Relaxed structures from a DFT study of a neutral P atom on Si's site in Br-covered Si(001)-2×1

They can include metastable forms and reference structures, such as a clean host or a free molecule. Learned potentials proposed many of the starting structures, and made any amorphous part.

A slab (Br16H32PSi223), relaxed in r2SCAN+rVV10 with the first 64 atoms held:
272
Lattice="15.3748 0 0 0 15.3748 0 0 0 32.5" pbc="T T F"
H 1.133 1.922 6
H 2.711 1.922 6
H 4.977 1.922 6
H 6.554 1.922 6
H 8.82 1.922 6
H 10.398 1.922 6
H 12.664 1.922 6
H 14.242 1.922 6
H 1.133 5.766 6
H 2.711 5.766 6
H 4.977 5.766 6
H 6.554 5.766 6
H 8.82 5.766 6
H 10.398 5.766 6
H 12.664 5.766 6
H 14.242 5.766 6
H 1.133 9.609 6
H 2.711 9.609 6
H 4.977 9.609 6
H 6.554 9.609 6
H 8.82 9.609 6
H 10.398 9.609 6
H 12.664 9.609 6
H 14.242 9.609 6
H 1.133 13.453 6
H 2.711 13.453 6
H 4.977 13.453 6
H 6.554 13.453 6
H 8.82 13.453 6
H 10.398 13.453 6
H 12.664 13.453 6
H 14.242 13.453 6
Si 0 1.922 6.968
Si 3.844 1.922 6.968
Si 7.687 1.922 6.968
Si 11.531 1.922 6.968
Si 0 5.766 6.968
Si 3.844 5.766 6.968
Si 7.687 5.766 6.968
Si 11.531 5.766 6.968
Si 0 9.609 6.968
Si 3.844 9.609 6.968
Si 7.687 9.609 6.968
Si 11.531 9.609 6.968
Si 0 13.453 6.968
Si 3.844 13.453 6.968
Si 7.687 13.453 6.968
Si 11.531 13.453 6.968
Si 0 0 8.327
Si 3.844 0 8.327
Si 7.687 0 8.327
Si 11.531 0 8.327
Si 0 3.844 8.327
Si 3.844 3.844 8.327
Si 7.687 3.844 8.327
Si 11.531 3.844 8.327
Si 0 7.687 8.327
Si 3.844 7.687 8.327
Si 7.687 7.687 8.327
Si 11.531 7.687 8.327
Si 0 11.531 8.327
Si 3.844 11.531 8.327
Si 7.687 11.531 8.327
Si 11.531 11.531 8.327
Si 1.923 0.003 9.683
Si 5.765 0 9.686
Si 9.61 0 9.68
Si 13.452 0.001 9.687
Si 1.922 3.844 9.681
Si 5.766 3.844 9.685
Si 9.609 3.843 9.68
Si 13.452 3.843 9.687
Si 1.922 7.688 9.681
Si 5.765 7.689 9.685
Si 9.609 7.688 9.68
Si 13.452 7.687 9.687
Si 1.923 11.53 9.683
Si 5.765 11.532 9.686
Si 9.609 11.531 9.68
Si 13.452 11.529 9.688
Si 1.925 1.927 11.043
Si 5.765 1.923 11.047
Si 9.611 1.922 11.037
Si 1.922 5.766 11.038
Si 5.765 5.766 11.045
Si 9.61 5.765 11.035
Si 13.453 5.765 11.048
Si 1.924 9.607 11.042
Si 5.764 9.609 11.047
Si 9.609 9.609 11.037
Si 1.921 13.454 11.037
Si 5.765 13.454 11.047
Si 9.61 13.453 11.037
Si 13.453 13.452 11.047
Si 13.452 1.924 11.051
Si 13.45 9.605 11.052
Si 0.006 1.923 12.403
Si 3.845 1.927 12.409
Si 7.694 1.918 12.397
Si 11.522 1.923 12.407
Si 0.006 5.766 12.401
Si 3.839 5.767 12.401
Si 7.693 5.766 12.396
Si 11.523 5.765 12.401
Si 0.005 9.609 12.403
Si 3.842 9.606 12.409
Si 7.692 9.615 12.397
Si 11.518 9.605 12.409
Si 0.006 13.453 12.401
Si 3.837 13.454 12.4
Si 7.693 13.454 12.398
Si 11.525 13.452 12.4
Si 7.698 3.843 13.749
Si 7.696 7.69 13.749
Si 0.009 0 13.759
Si 3.832 0.001 13.759
Si 7.697 -0.001 13.758
Si 0.01 3.845 13.759
Si 3.839 3.856 13.771
Si 11.521 3.851 13.766
Si 0.009 7.687 13.759
Si 3.836 7.679 13.769
Si 11.518 7.677 13.769
Si 0.009 11.532 13.759
Si 3.831 11.533 13.759
Si 7.696 11.533 13.758
Si 11.521 11.531 13.76
Si 11.523 15.373 13.759
Si 1.921 0 15.138
Si 13.453 -0.001 15.098
Si 1.922 3.844 15.141
Si 5.784 3.84 15.107
Si 9.596 3.832 15.14
Si 13.453 3.843 15.1
Si 1.92 7.69 15.141
Si 5.781 7.697 15.104
Si 9.591 7.695 15.145
Si 13.452 7.689 15.101
Si 1.92 11.534 15.139
Si 5.764 11.537 15.094
Si 9.608 11.536 15.135
Si 13.452 11.533 15.098
Si 5.765 15.372 15.094
Si 9.61 15.369 15.135
Si 5.759 1.916 16.449
Si 13.455 1.92 16.449
Si 13.445 5.766 16.446
Si 5.757 9.618 16.449
Si 13.453 9.611 16.449
Si 1.919 1.922 16.507
Si 9.616 1.914 16.506
Si 1.927 5.766 16.502
Si 5.774 5.771 16.461
Si 9.603 5.76 16.508
Si 1.918 9.613 16.507
Si 9.614 9.617 16.508
Si 1.919 13.454 16.507
Si 5.762 13.455 16.451
Si 9.61 13.452 16.509
Si 13.453 13.453 16.451
Si 3.869 1.921 17.838
Si 7.658 1.928 17.819
Si 11.566 1.92 17.838
Si 15.344 1.921 17.839
P 7.658 5.766 17.837
Si 15.342 5.766 17.841
Si 3.868 9.616 17.838
Si 7.654 9.603 17.82
Si 11.564 9.615 17.839
Si 15.343 9.61 17.839
Si 3.871 13.456 17.837
Si 7.655 13.453 17.833
Si 11.562 13.454 17.838
Si 15.343 13.453 17.838
Si 3.877 5.77 17.855
Si 11.556 5.766 17.855
Si 3.886 0.002 19.197
Si 7.64 0.007 19.199
Si 11.579 0 19.198
Si 15.328 -0.001 19.197
Si 3.88 3.842 19.197
Si 11.586 3.839 19.199
Si 15.33 3.843 19.195
Si 7.649 3.853 19.188
Si 3.879 7.697 19.198
Si 7.639 7.678 19.19
Si 11.584 7.695 19.198
Si 15.327 7.688 19.196
Si 3.884 11.536 19.197
Si 7.639 11.524 19.199
Si 11.577 11.535 19.199
Si 15.328 11.532 19.197
Si 1.919 0.002 20.463
Si 9.608 0.001 20.458
Si 1.917 3.847 20.467
Si 9.619 3.861 20.457
Si 1.914 7.69 20.468
Si 9.614 7.669 20.455
Si 1.918 11.534 20.463
Si 9.607 11.531 20.458
Si 5.763 0.003 20.643
Si 13.455 0.001 20.648
Si 5.759 3.866 20.637
Si 5.754 7.674 20.641
Si 5.762 11.533 20.643
Si 13.454 11.533 20.648
Si 13.459 3.845 20.652
Si 13.457 7.687 20.652
Si 1.918 1.924 21.791
Si 9.594 1.926 21.779
Si 1.918 5.769 21.794
Si 9.607 5.766 21.801
Si 1.916 9.613 21.792
Si 9.591 9.604 21.777
Si 1.92 13.455 21.79
Si 9.604 13.453 21.787
Si 5.773 1.93 22.027
Si 13.454 1.922 22.041
Si 13.454 5.767 22.045
Si 5.769 9.608 22.031
Si 13.452 9.611 22.041
Si 5.765 13.455 22.037
Si 13.456 13.454 22.042
Si 5.761 5.769 22.051
Si 0.096 1.926 23.284
Si 3.751 1.931 23.27
Si 7.781 1.928 23.279
Si 11.428 1.928 23.266
Si 0.096 5.769 23.287
Si 3.741 5.768 23.284
Si 7.78 5.769 23.287
Si 11.437 5.765 23.284
Si 0.093 9.614 23.285
Si 3.747 9.606 23.272
Si 7.779 9.61 23.279
Si 11.425 9.601 23.264
Si 0.099 13.457 23.285
Si 3.748 13.454 23.274
Si 7.78 13.457 23.277
Si 11.433 13.452 23.271
Si 0.724 0.005 24.492
Si 3.138 0.005 24.482
Si 8.402 0.003 24.486
Si 10.813 0.002 24.476
Si 0.716 3.847 24.496
Si 3.128 3.844 24.493
Si 8.402 3.846 24.494
Si 10.813 3.843 24.491
Si 0.715 7.693 24.496
Si 3.127 7.692 24.492
Si 8.401 7.691 24.494
Si 10.812 7.687 24.49
Si 0.72 11.535 24.494
Si 3.134 11.531 24.485
Si 8.4 11.535 24.485
Si 10.81 11.529 24.475
Br 0.004 0.007 26.593
Br 3.879 0.005 26.576
Br 7.68 0.007 26.586
Br 11.564 0.004 26.566
Br 3.866 3.842 26.588
Br 7.668 3.847 26.59
Br 11.552 3.838 26.585
Br 15.361 3.849 26.594
Br 3.865 7.691 26.587
Br 7.669 7.691 26.59
Br 11.552 7.686 26.584
Br 15.36 7.692 26.594
Br 3.873 11.529 26.579
Br 7.677 11.531 26.585
Br 11.561 11.517 26.565
Br 15.372 11.537 26.594

A slab (Br16H32PSi223), relaxed in r2SCAN+rVV10 with the first 64 atoms held:
272
Lattice="15.3748 0 0 0 15.3748 0 0 0 32.5" pbc="T T F"
H 1.133 1.922 6
H 2.711 1.922 6
H 4.977 1.922 6
H 6.554 1.922 6
H 8.82 1.922 6
H 10.398 1.922 6
H 12.664 1.922 6
H 14.242 1.922 6
H 1.133 5.766 6
H 2.711 5.766 6
H 4.977 5.766 6
H 6.554 5.766 6
H 8.82 5.766 6
H 10.398 5.766 6
H 12.664 5.766 6
H 14.242 5.766 6
H 1.133 9.609 6
H 2.711 9.609 6
H 4.977 9.609 6
H 6.554 9.609 6
H 8.82 9.609 6
H 10.398 9.609 6
H 12.664 9.609 6
H 14.242 9.609 6
H 1.133 13.453 6
H 2.711 13.453 6
H 4.977 13.453 6
H 6.554 13.453 6
H 8.82 13.453 6
H 10.398 13.453 6
H 12.664 13.453 6
H 14.242 13.453 6
Si 0 1.922 6.968
Si 3.844 1.922 6.968
Si 7.687 1.922 6.968
Si 11.531 1.922 6.968
Si 0 5.766 6.968
Si 3.844 5.766 6.968
Si 7.687 5.766 6.968
Si 11.531 5.766 6.968
Si 0 9.609 6.968
Si 3.844 9.609 6.968
Si 7.687 9.609 6.968
Si 11.531 9.609 6.968
Si 0 13.453 6.968
Si 3.844 13.453 6.968
Si 7.687 13.453 6.968
Si 11.531 13.453 6.968
Si 0 0 8.327
Si 3.844 0 8.327
Si 7.687 0 8.327
Si 11.531 0 8.327
Si 0 3.844 8.327
Si 3.844 3.844 8.327
Si 7.687 3.844 8.327
Si 11.531 3.844 8.327
Si 0 7.687 8.327
Si 3.844 7.687 8.327
Si 7.687 7.687 8.327
Si 11.531 7.687 8.327
Si 0 11.531 8.327
Si 3.844 11.531 8.327
Si 7.687 11.531 8.327
Si 11.531 11.531 8.327
Si 1.922 0 9.68
Si 5.766 0.001 9.685
Si 9.609 -0.001 9.68
Si 13.453 0 9.685
Si 1.922 3.842 9.68
Si 5.772 3.846 9.692
Si 9.604 3.844 9.685
Si 13.453 3.841 9.685
Si 1.922 7.688 9.681
Si 5.765 7.689 9.681
Si 9.61 7.686 9.676
Si 13.453 7.687 9.686
Si 1.921 11.534 9.68
Si 5.771 11.532 9.69
Si 9.603 11.529 9.687
Si 13.453 11.533 9.685
Si 1.921 1.921 11.037
Si 5.764 1.923 11.049
Si 9.612 1.921 11.039
Si 13.454 1.92 11.047
Si 1.919 5.765 11.034
Si 9.62 5.777 11.043
Si 13.458 5.763 11.044
Si 1.917 9.611 11.034
Si 9.617 9.594 11.045
Si 13.456 9.609 11.044
Si 1.921 13.454 11.037
Si 5.764 13.454 11.049
Si 9.611 13.453 11.039
Si 13.454 13.453 11.047
Si 5.758 5.781 11.055
Si 5.755 9.598 11.051
Si 0.006 1.92 12.401
Si 3.837 1.92 12.401
Si 7.694 1.929 12.397
Si 11.528 1.919 12.401
Si 0.008 5.763 12.402
Si 3.83 5.76 12.402
Si 7.697 5.772 12.406
Si 11.533 5.758 12.401
Si 0.005 9.611 12.402
Si 3.83 9.617 12.401
Si 7.688 9.604 12.405
Si 11.533 9.614 12.402
Si 7.694 13.446 12.396
Si 0.006 13.454 12.401
Si 3.836 13.456 12.401
Si 11.527 13.454 12.401
Si 3.841 7.689 13.742
Si 11.517 7.685 13.742
Si 0.01 0 13.76
Si 3.833 0.001 13.761
Si 7.698 0 13.762
Si 11.523 -0.001 13.761
Si 0.011 3.842 13.759
Si 3.831 3.84 13.76
Si 7.699 3.849 13.777
Si 11.526 3.839 13.761
Si 0.011 7.687 13.754
P 7.696 7.688 13.754
Si 0.01 11.533 13.759
Si 3.83 11.536 13.76
Si 7.696 11.527 13.777
Si 11.525 11.534 13.76
Si 1.922 0 15.14
Si 5.765 0.002 15.097
Si 13.454 -0.001 15.099
Si 1.921 3.842 15.141
Si 5.762 3.836 15.099
Si 9.616 3.835 15.142
Si 13.456 3.841 15.1
Si 1.93 7.686 15.142
Si 5.775 7.692 15.094
Si 9.603 7.681 15.133
Si 13.447 7.688 15.102
Si 1.919 11.533 15.14
Si 5.76 11.539 15.101
Si 9.614 11.538 15.141
Si 13.455 11.532 15.1
Si 9.611 15.373 15.139
Si 5.786 5.76 16.443
Si 13.454 5.764 16.448
Si 5.782 9.619 16.446
Si 13.453 9.61 16.448
Si 1.923 1.921 16.509
Si 5.768 1.918 16.454
Si 9.611 1.916 16.513
Si 13.455 1.92 16.451
Si 1.924 5.765 16.505
Si 9.595 5.756 16.504
Si 1.922 9.61 16.505
Si 9.591 9.614 16.5
Si 1.922 13.454 16.509
Si 5.766 13.459 16.455
Si 9.609 13.456 16.512
Si 13.454 13.453 16.451
Si 3.875 1.922 17.838
Si 7.659 1.92 17.841
Si 11.564 1.92 17.838
Si 15.345 1.921 17.838
Si 3.881 5.778 17.825
Si 7.659 5.763 17.849
Si 11.56 5.775 17.828
Si 15.346 5.766 17.837
Si 3.877 9.601 17.828
Si 7.657 9.61 17.848
Si 11.557 9.598 17.825
Si 15.344 9.606 17.837
Si 3.874 13.455 17.838
Si 7.657 13.453 17.841
Si 11.562 13.453 17.838
Si 15.345 13.452 17.838
Si 3.891 0.001 19.198
Si 7.643 -0.001 19.201
Si 11.577 0 19.198
Si 15.33 -0.001 19.197
Si 7.645 3.838 19.202
Si 11.573 3.848 19.189
Si 15.331 3.844 19.194
Si 3.899 3.85 19.188
Si 3.893 7.689 19.196
Si 7.643 7.686 19.203
Si 11.574 7.687 19.196
Si 15.33 7.686 19.196
Si 3.895 11.528 19.189
Si 7.642 11.534 19.202
Si 11.569 11.525 19.188
Si 15.33 11.528 19.194
Si 1.923 0 20.461
Si 9.611 -0.001 20.464
Si 1.928 3.849 20.454
Si 9.613 3.843 20.464
Si 1.924 7.687 20.46
Si 9.611 7.686 20.466
Si 1.925 11.527 20.455
Si 9.61 11.529 20.464
Si 5.766 0 20.649
Si 13.454 -0.001 20.646
Si 5.767 3.844 20.649
Si 13.452 3.846 20.641
Si 13.453 7.686 20.645
Si 5.765 11.53 20.648
Si 13.45 11.525 20.639
Si 5.766 7.687 20.651
Si 1.926 1.926 21.782
Si 9.612 1.921 21.791
Si 1.925 5.766 21.787
Si 9.611 5.764 21.792
Si 1.924 9.609 21.787
Si 9.61 9.609 21.792
Si 1.925 13.45 21.783
Si 9.611 13.452 21.79
Si 5.767 1.922 22.041
Si 13.452 1.924 22.035
Si 5.767 5.765 22.043
Si 13.453 5.765 22.038
Si 5.767 9.609 22.043
Si 13.452 9.608 22.038
Si 13.451 13.448 22.033
Si 5.766 13.452 22.041
Si 0.098 1.926 23.27
Si 3.747 1.922 23.277
Si 7.786 1.923 23.279
Si 11.438 1.92 23.28
Si 0.098 5.766 23.275
Si 3.748 5.764 23.279
Si 7.786 5.766 23.281
Si 11.437 5.764 23.281
Si 0.098 9.609 23.275
Si 3.747 9.608 23.279
Si 7.785 9.61 23.281
Si 11.436 9.607 23.28
Si 0.097 13.45 23.27
Si 3.747 13.451 23.277
Si 7.784 13.453 23.279
Si 11.437 13.45 23.279
Si 0.713 0 24.478
Si 3.126 -0.001 24.485
Si 8.405 0 24.488
Si 0.715 3.844 24.486
Si 3.127 3.842 24.489
Si 8.405 3.844 24.491
Si 10.817 3.842 24.491
Si 0.715 7.688 24.486
Si 3.128 7.686 24.489
Si 8.404 7.688 24.492
Si 10.817 7.686 24.491
Si 0.715 11.532 24.486
Si 3.127 11.53 24.489
Si 8.404 11.532 24.491
Si 10.817 11.529 24.49
Si 10.818 15.373 24.489
Br 3.855 -0.001 26.582
Br 7.669 0.001 26.584
Br 15.35 0.003 26.573
Br 3.86 3.841 26.586
Br 7.669 3.844 26.587
Br 11.549 3.841 26.588
Br 15.354 3.846 26.582
Br 3.861 7.687 26.585
Br 7.671 7.688 26.588
Br 11.55 7.684 26.587
Br 15.355 7.689 26.582
Br 3.86 11.528 26.586
Br 7.669 11.532 26.587
Br 11.55 11.527 26.587
Br 15.354 11.535 26.581
Br 11.547 15.37 26.587

A slab (Br15H32PSi223), relaxed in r2SCAN+rVV10 with the first 64 atoms held:
271
Lattice="15.3748 0 0 0 15.3748 0 0 0 32.5" pbc="T T F"
H 1.133 1.922 6
H 2.711 1.922 6
H 4.977 1.922 6
H 6.554 1.922 6
H 8.82 1.922 6
H 10.398 1.922 6
H 12.664 1.922 6
H 14.242 1.922 6
H 1.133 5.766 6
H 2.711 5.766 6
H 4.977 5.766 6
H 6.554 5.766 6
H 8.82 5.766 6
H 10.398 5.766 6
H 12.664 5.766 6
H 14.242 5.766 6
H 1.133 9.609 6
H 2.711 9.609 6
H 4.977 9.609 6
H 6.554 9.609 6
H 8.82 9.609 6
H 10.398 9.609 6
H 12.664 9.609 6
H 14.242 9.609 6
H 1.133 13.453 6
H 2.711 13.453 6
H 4.977 13.453 6
H 6.554 13.453 6
H 8.82 13.453 6
H 10.398 13.453 6
H 12.664 13.453 6
H 14.242 13.453 6
Si 0 1.922 6.968
Si 3.844 1.922 6.968
Si 7.687 1.922 6.968
Si 11.531 1.922 6.968
Si 0 5.766 6.968
Si 3.844 5.766 6.968
Si 7.687 5.766 6.968
Si 11.531 5.766 6.968
Si 0 9.609 6.968
Si 3.844 9.609 6.968
Si 7.687 9.609 6.968
Si 11.531 9.609 6.968
Si 0 13.453 6.968
Si 3.844 13.453 6.968
Si 7.687 13.453 6.968
Si 11.531 13.453 6.968
Si 0 0 8.327
Si 3.844 0 8.327
Si 7.687 0 8.327
Si 11.531 0 8.327
Si 0 3.844 8.327
Si 3.844 3.844 8.327
Si 7.687 3.844 8.327
Si 11.531 3.844 8.327
Si 0 7.687 8.327
Si 3.844 7.687 8.327
Si 7.687 7.687 8.327
Si 11.531 7.687 8.327
Si 0 11.531 8.327
Si 3.844 11.531 8.327
Si 7.687 11.531 8.327
Si 11.531 11.531 8.327
Si 1.922 0 9.681
Si 5.765 0 9.687
Si 9.609 0 9.681
Si 13.453 0 9.687
Si 1.922 3.844 9.681
Si 5.765 3.843 9.688
Si 9.609 3.844 9.681
Si 13.453 3.843 9.688
Si 1.922 7.687 9.681
Si 5.765 7.687 9.688
Si 9.609 7.687 9.682
Si 13.453 7.687 9.687
Si 1.922 11.531 9.681
Si 5.765 11.531 9.688
Si 9.609 11.531 9.681
Si 13.453 11.531 9.688
Si 1.922 1.922 11.036
Si 5.765 1.921 11.049
Si 9.609 1.921 11.037
Si 13.454 1.921 11.048
Si 1.922 5.765 11.037
Si 5.765 5.765 11.048
Si 9.609 5.765 11.037
Si 13.453 5.765 11.048
Si 1.922 9.61 11.037
Si 5.765 9.609 11.049
Si 9.609 9.61 11.037
Si 13.453 9.61 11.048
Si 1.922 13.453 11.036
Si 5.765 13.454 11.049
Si 9.609 13.453 11.037
Si 13.454 13.454 11.048
Si 0.008 1.92 12.401
Si 3.836 1.922 12.401
Si 7.694 1.921 12.402
Si 11.525 1.921 12.401
Si 0.007 5.764 12.402
Si 3.836 5.765 12.402
Si 7.694 5.765 12.401
Si 11.525 5.765 12.401
Si 0.007 9.61 12.402
Si 3.836 9.61 12.402
Si 7.694 9.61 12.401
Si 11.525 9.61 12.401
Si 0.008 13.454 12.401
Si 3.836 13.454 12.401
Si 7.693 13.454 12.402
Si 11.525 13.454 12.401
Si 0.014 0 13.763
Si 3.83 0 13.762
Si 7.697 0 13.762
Si 11.522 0 13.761
Si 0.011 3.841 13.76
Si 3.832 3.843 13.76
Si 7.697 3.842 13.76
Si 11.522 3.843 13.76
Si 0.012 7.687 13.76
Si 3.832 7.688 13.76
Si 7.697 7.687 13.76
Si 11.522 7.688 13.759
Si 0.011 11.533 13.76
Si 3.832 11.533 13.76
Si 7.697 11.532 13.76
Si 11.522 11.533 13.76
Si 5.762 0 15.097
Si 9.61 0 15.142
Si 13.456 0 15.097
Si 1.921 3.842 15.142
Si 5.764 3.842 15.097
Si 9.61 3.842 15.139
Si 13.454 3.84 15.097
Si 1.922 7.687 15.143
Si 5.764 7.687 15.097
Si 9.61 7.687 15.139
Si 13.454 7.687 15.097
Si 1.921 11.533 15.142
Si 5.764 11.533 15.097
Si 9.609 11.533 15.139
Si 13.454 11.534 15.097
Si 1.923 0 15.15
Si 5.762 1.92 16.448
Si 13.455 1.919 16.449
Si 5.763 5.764 16.445
Si 13.457 5.763 16.444
Si 5.763 9.611 16.445
Si 13.457 9.612 16.444
Si 5.761 13.455 16.448
Si 13.455 13.456 16.45
Si 1.923 1.925 16.518
Si 9.61 1.921 16.51
Si 1.921 5.763 16.509
Si 9.61 5.764 16.504
Si 1.921 9.611 16.509
Si 9.61 9.611 16.504
Si 1.923 13.45 16.518
Si 9.61 13.453 16.51
Si 3.878 1.926 17.848
Si 7.652 1.918 17.834
Si 11.565 1.917 17.838
Si 15.341 1.924 17.845
Si 3.874 5.763 17.836
Si 7.655 5.763 17.83
Si 11.567 5.76 17.829
Si 15.343 5.765 17.839
Si 3.874 9.612 17.836
Si 7.655 9.612 17.83
Si 11.566 9.615 17.829
Si 15.343 9.61 17.839
Si 3.878 13.449 17.848
Si 7.652 13.457 17.834
Si 11.565 13.458 17.838
Si 15.341 13.451 17.845
Si 3.89 0 19.204
Si 7.638 0 19.199
Si 11.57 0 19.207
Si 15.325 0 19.202
Si 7.638 3.84 19.188
Si 11.584 3.839 19.192
Si 15.325 3.848 19.206
Si 3.896 3.85 19.21
Si 3.884 7.687 19.189
Si 7.641 7.688 19.183
Si 11.589 7.687 19.176
Si 15.329 7.687 19.198
Si 3.896 11.525 19.209
Si 7.638 11.535 19.188
Si 11.584 11.535 19.192
Si 15.325 11.527 19.206
Si 9.609 3.826 20.439
Si 9.621 7.687 20.425
Si 9.609 11.548 20.439
Si 1.919 0 20.464
Si 9.598 0 20.474
Si 1.921 3.846 20.465
Si 1.922 7.687 20.461
Si 1.921 11.529 20.465
Si 5.761 7.688 20.63
Si 13.451 7.687 20.645
Si 5.767 0 20.654
Si 13.448 0 20.654
Si 5.779 3.853 20.661
Si 13.448 3.852 20.661
Si 5.779 11.522 20.661
Si 13.447 11.522 20.661
Si 9.619 5.758 21.733
Si 9.619 9.616 21.733
Si 1.918 1.922 21.79
Si 9.598 1.927 21.796
Si 1.921 5.768 21.791
Si 1.921 9.607 21.791
Si 9.598 13.448 21.796
Si 1.918 13.453 21.79
Si 5.767 1.926 22.046
Si 13.447 1.924 22.047
Si 5.784 5.79 22.048
Si 5.784 9.585 22.048
Si 5.767 13.449 22.046
Si 13.447 13.45 22.046
Si 13.441 5.783 22.057
Si 13.441 9.592 22.057
Si 7.839 5.864 23.243
Si 7.839 9.512 23.243
Si 0.094 1.923 23.283
Si 3.745 1.923 23.279
Si 7.777 1.949 23.3
Si 11.425 1.926 23.283
Si 0.097 5.774 23.289
Si 3.754 5.769 23.275
Si 11.394 5.772 23.268
Si 0.098 9.6 23.288
Si 3.754 9.606 23.275
Si 11.394 9.603 23.268
Si 7.777 13.426 23.3
Si 11.425 13.449 23.283
Si 0.094 13.452 23.282
Si 3.745 13.452 23.278
Si 10.637 7.688 24.433
Si 0.714 0 24.492
Si 3.127 0 24.489
Si 8.396 0 24.497
Si 10.81 0 24.49
Si 0.717 3.846 24.49
Si 3.13 3.847 24.487
Si 8.391 3.915 24.48
Si 10.801 3.85 24.485
Si 0.731 7.687 24.512
Si 3.151 7.687 24.493
Si 0.716 11.528 24.489
Si 3.129 11.528 24.487
Si 8.391 11.46 24.479
Si 10.801 11.524 24.485
P 8.302 7.688 24.565
Br 4.019 7.686 26.541
Br 11.335 7.687 26.548
Br 7.678 -0.001 26.6
Br 11.549 0 26.585
Br 15.359 0.001 26.589
Br 3.854 3.842 26.586
Br 15.367 3.842 26.589
Br 11.554 3.854 26.575
Br 7.659 4.034 26.575
Br 15.342 7.689 26.599
Br 7.659 11.339 26.575
Br 3.852 11.538 26.587
Br 11.555 11.52 26.575
Br 15.365 11.531 26.588
Br 3.864 15.373 26.584
